Relaxed crystal structures

RbSiH3 (R3m), relaxed in r2SCAN+rVV10:
{"group": "R3m", "cell": {"a": 4.95, "c": 14.12}, "sites": [["Rb", "3a", 0, 0, 0], ["Si", "3a", 0, 0, 0.4933], ["H", "9b", 0.8483, 0.1517, 0.5503]]}

RbHIBr (Ima2), relaxed in r2SCAN+rVV10:
{"group": "Ima2", "cell": {"a": 8.619, "b": 7.838, "c": 7.815}, "sites": [["Rb", "4a", 0, 0, 0], ["H", "4b", 0.25, 0.5262, 0.0349], ["Br", "4b", 0.25, 0.6748, 0.1788], ["I", "4b", 0.25, 0.3474, 0.8501]]}

RbHIBr (R3m), relaxed in r2SCAN+rVV10:
{"group": "R3m", "cell": {"a": 5.514, "c": 20.193}, "sites": [["Rb", "3a", 0, 0, 0], ["Br", "3a", 0, 0, 0.4008], ["H", "3a", 0, 0, 0.4816], ["I", "3a", 0, 0, 0.5796]]}

RbHIBr (R3m), relaxed in r2SCANh:
{"group": "R3m", "cell": {"a": 5.63, "c": 20.202}, "sites": [["Rb", "3a", 0, 0, 0], ["Br", "3a", 0, 0, 0.4035], ["H", "3a", 0, 0, 0.4822], ["I", "3a", 0, 0, 0.5832]]}

RbH2I2Br (Imm2), relaxed in r2SCAN+rVV10:
{"group": "Imm2", "cell": {"a": 5.035, "b": 11.292, "c": 6.831}, "sites": [["Br", "2a", 0, 0, 0], ["Rb", "2b", 0.5, 0, 0.6648], ["I", "4d", 0, 0.1999, 0.4248], ["H", "4d", 0, 0.1113, 0.2142]]}

RbH2IBr2 (Cm), relaxed in r2SCAN+rVV10:
{"group": "Im", "cell": {"a": 11.048, "b": 5.005, "c": 6.592, "beta": 90.29}, "sites": [["Br", "2a", 0, 0, 0], ["Rb", "2a", 0.5009, 0, 0.148], ["I", "2a", 0.2079, 0, 0.4267], ["Br", "2a", 0.8054, 0, 0.4238], ["H", "2a", 0.1112, 0, 0.2058], ["H", "2a", 0.881, 0, 0.2329]]}

RbH2Br2Cl (Imm2), relaxed in r2SCAN+rVV10:
{"group": "Imm2", "cell": {"a": 4.826, "b": 10.478, "c": 6.27}, "sites": [["Cl", "2a", 0, 0, 0], ["Rb", "2b", 0.5, 0, 0.6468], ["Br", "4d", 0, 0.1999, 0.4095], ["H", "4d", 0, 0.1134, 0.2076]]}

RbH2I2Br (Imm2), relaxed in r2SCAN+rVV10:
{"group": "Imm2", "cell": {"a": 4.94, "b": 10.008, "c": 8.78}, "sites": [["Br", "2a", 0, 0, 0], ["Rb", "2a", 0, 0, 0.6122], ["I", "4d", 0, 0.2573, 0.2893], ["H", "4d", 0, 0.1306, 0.1427]]}

RbH2IBr2 (Cm), relaxed in r2SCAN:
{"group": "Im", "cell": {"a": 11.24, "b": 5.148, "c": 6.747, "beta": 90.2}, "sites": [["Br", "2a", 0, 0, 0], ["Rb", "2a", 0.5035, 0, 0.1597], ["I", "2a", 0.2032, 0, 0.4205], ["Br", "2a", 0.8122, 0, 0.421], ["H", "2a", 0.1092, 0, 0.2053], ["H", "2a", 0.8848, 0, 0.2333]]}

RbH2I2Br (Cm), relaxed in r2SCAN+rVV10:
{"group": "Im", "cell": {"a": 11.635, "b": 5, "c": 6.702, "beta": 88.28}, "sites": [["I", "2a", 0, 0, 0], ["Rb", "2a", 0.4863, 0, 0.1069], ["I", "2a", 0.2082, 0, 0.4365], ["Br", "2a", 0.7948, 0, 0.4354], ["H", "2a", 0.1199, 0, 0.2263], ["H", "2a", 0.8715, 0, 0.2473]]}
